Relaxed point defects in Na2CdSiO4 (Pc)

Each is one defect in a periodic cell, named by the atoms that it adds and removes. Nearby atoms may have rearranged, and its site needn't be the most stable one. Unless it was free, the lattice is the bulk crystal's, which may come from another functional.

One O vacancy (Cd8Na16O31Si8), relaxed in r2SCAN:
63
Lattice="-5.4106 5.7656 6.9929 0 11.5313 0 -0.0407 -11.5313 -14.0174" pbc="T T T"
Na -0.065 -7.57 -12.228
O -1.06 -3.975 -12.212
Cd -0.255 1.181 -10.86
Na -2.736 -6.816 -10.477
Na -2.691 -1.077 -10.548
O -0.487 -6.771 -10.108
O -0.43 -0.994 -10.082
O -0.381 2.372 -8.903
Na -2.763 -3.788 -8.762
O -0.478 -3.372 -8.797
Na -2.678 1.905 -8.761
O -3.772 -1.743 -8.748
O -3.778 3.871 -8.707
O -0.563 4.621 -7.395
O -0.531 -1.135 -7.348
Cd -2.696 -1.051 -6.998
Cd -2.731 4.712 -7.002
O -3.235 -4.717 -6.674
O -3.184 1.047 -6.629
O -3.241 -2.376 -5.361
Si -2.746 -3.944 -5.301
Si -2.668 1.822 -5.271
O -3.169 3.386 -5.322
O -1.105 -4.005 -5.223
O -1.034 1.758 -5.223
Na -5.437 3.828 -5.236
Na -0.068 3.811 -5.234
O -3.399 6.893 -3.967
O -3.246 1.115 -3.903
Na -2.674 -1.079 -3.569
Cd -5.402 1.088 -3.471
Na -2.825 4.734 -3.532
Cd -0.09 6.803 -3.447
O -0.406 -1.056 -3.127
O -0.531 4.704 -3.088
Na -2.699 1.944 -1.765
O -0.433 2.371 -1.798
Na -2.928 7.706 -1.816
O -0.587 8.155 -1.822
Si -5.369 9.716 -1.781
Si -5.369 3.959 -1.746
O -3.731 3.952 -1.657
O -3.736 9.846 -1.716
O -0.509 4.637 -0.365
O -0.501 10.407 -0.389
Na -5.421 6.831 -0.09
Na -0.001 6.863 -0.051
Na -5.358 1.048 -0.025
Na -0.06 1.057 -0.026
Cd -2.663 4.716 0.037
Cd -2.647 10.419 0.038
O -2.898 1.045 0.442
O -3.165 6.802 0.399
O -3.187 9.139 1.702
O -2.887 3.356 1.759
Na -5.365 3.759 1.752
Si -2.656 7.585 1.755
Si -2.539 1.759 1.878
O -3.225 6.879 3.125
O -3.339 12.622 3.137
Cd -5.386 6.822 3.512
Si -5.364 9.708 5.244
Si -5.372 15.438 5.236
